Relaxed crystal structures

Rb2CoO3 (C2/m), relaxed in r2SCAN+U:
{"group": "C2/m", "cell": {"a": 11.577, "b": 6.015, "c": 8.193, "beta": 126.39}, "sites": [["Rb", "4i", 0.3057, 0.5, 0.1961], ["Rb", "4i", 0.0674, 0.5, 0.3414], ["Co", "4i", 0.1172, 0, 0.179], ["O", "4i", 0.2849, 0, 0.2253], ["O", "4i", 0.1184, 0, 0.3926], ["O", "4g", 0, 0.2271, 0]]}

Cs2CoO3 (C2/m), relaxed in r2SCAN:
{"group": "C2/m", "cell": {"a": 12.149, "b": 6.28, "c": 8.634, "beta": 127.19}, "sites": [["Cs", "4i", 0.3049, 0.5, 0.1948], ["Cs", "4i", 0.0674, 0.5, 0.3428], ["Co", "4i", 0.1122, 0, 0.1711], ["O", "4i", 0.2732, 0, 0.2175], ["O", "4i", 0.1139, 0, 0.3741], ["O", "4g", 0, 0.2181, 0]]}

Fr2CoO3 (C2/m), relaxed in r2SCAN+U:
{"group": "C2/m", "cell": {"a": 12.427, "b": 6.408, "c": 8.816, "beta": 127.13}, "sites": [["Fr", "4i", 0.3082, 0.5, 0.1955], ["Fr", "4i", 0.0679, 0.5, 0.3427], ["Co", "4i", 0.1118, 0, 0.1693], ["O", "4i", 0.2702, 0, 0.2169], ["O", "4i", 0.1164, 0, 0.3712], ["O", "4g", 0, 0.2129, 0]]}

Ba2CoO3 (C2/m), relaxed in r2SCAN+U:
{"group": "C2/m", "cell": {"a": 11.452, "b": 5.843, "c": 7.846, "beta": 126.26}, "sites": [["Ba", "4i", 0.3326, 0.5, 0.2015], ["Ba", "4i", 0.0794, 0.5, 0.3358], ["Co", "4i", 0.1314, 0, 0.191], ["O", "4i", 0.318, 0, 0.2333], ["O", "4i", 0.1229, 0, 0.4363], ["O", "4g", 0, 0.2463, 0]]}

Ba2CoO3 (P-1), relaxed in r2SCAN+U:
{"group": "P-1", "cell": {"a": 5.783, "b": 6.394, "c": 6.825, "alpha": 73.09, "beta": 69.38, "gamma": 63.88}, "sites": [["Ba", "2i", 0.0875, 0.1795, 0.1627], ["Ba", "2i", 0.3475, 0.5433, 0.3007], ["Co", "2i", 0.3474, 0.0712, 0.6857], ["O", "2i", 0.1197, 0.3935, 0.7401], ["O", "2i", 0.3126, 0.8966, 0.4976], ["O", "2i", 0.3862, 0.8175, 0.9326]]}
